Relaxed point defects in WB (Cmcm)

Each is one defect in a periodic cell, named by the atoms that it adds and removes. Nearby atoms may have rearranged, and its site needn't be the most stable one. Unless it was free, the lattice is the bulk crystal's, which may come from another functional.

Os in place of one W atom (B36OsW35), relaxed in r2SCAN:
72
Lattice="-9.4835 0 0 -3.1612 8.4557 3.0962 3.1612 0 -9.2886" pbc="T T T"
Os -6.314 1.117 -8.473
W -3.146 1.225 -8.516
W -0.013 1.228 -8.508
B -4.731 0.519 -6.964
B -1.579 0.518 -6.963
B 1.58 0.513 -6.966
W -4.735 3.021 -6.974
W -1.579 3.019 -6.969
W 1.583 3.019 -6.973
B -6.317 4.752 -6.971
B -3.162 4.755 -6.967
B 0.005 4.754 -6.966
W -6.321 1.234 -5.448
W -3.151 1.226 -5.414
W -0.003 1.217 -5.418
B -6.32 3.711 -5.42
B -3.166 3.707 -5.423
B 0.012 3.708 -5.424
W -1.58 5.448 -5.416
W -7.899 5.452 -5.422
W -4.737 5.453 -5.418
B -7.9 7.911 -5.415
B -4.739 7.937 -5.417
B -1.576 7.914 -5.417
B -7.894 0.53 -3.874
B -4.743 0.528 -3.877
B -1.577 0.522 -3.865
W -7.896 3.01 -3.867
W -4.742 3.009 -3.871
W -1.577 3.007 -3.87
B -3.159 4.743 -3.87
B 0.005 4.745 -3.872
B -6.319 4.753 -3.87
W -6.321 7.241 -3.867
W -3.153 7.236 -3.871
W -9.479 7.211 -3.844
W -6.314 1.221 -2.315
W -3.164 1.219 -2.329
W 0.003 1.232 -2.322
B -9.48 3.704 -2.318
B -6.327 3.707 -2.313
B -3.149 3.701 -2.314
W -4.735 5.446 -2.321
W -1.581 5.45 -2.325
W -7.9 5.456 -2.322
B -7.898 7.945 -2.321
B -4.736 7.934 -2.32
B -1.581 7.944 -2.321
B -7.908 0.527 -0.769
B -4.736 0.522 -0.773
B -1.572 0.53 -0.769
W -7.902 3.017 -0.766
W -4.739 3.015 -0.771
W -1.57 3.014 -0.76
B -6.322 4.75 -0.772
B -3.154 4.746 -0.771
B -9.48 4.752 -0.77
W -9.481 7.244 -0.784
W -6.318 7.234 -0.775
W -3.157 7.237 -0.759
B -9.48 3.734 0.776
B -6.319 3.714 0.773
B -3.158 3.713 0.774
W -11.061 5.467 0.777
W -7.9 5.466 0.774
W -4.738 5.461 0.774
B -7.902 7.939 0.773
B -4.74 7.95 0.776
B -11.058 7.954 0.776
W -9.484 7.239 2.322
W -6.315 7.242 2.325
W -3.16 7.228 2.301
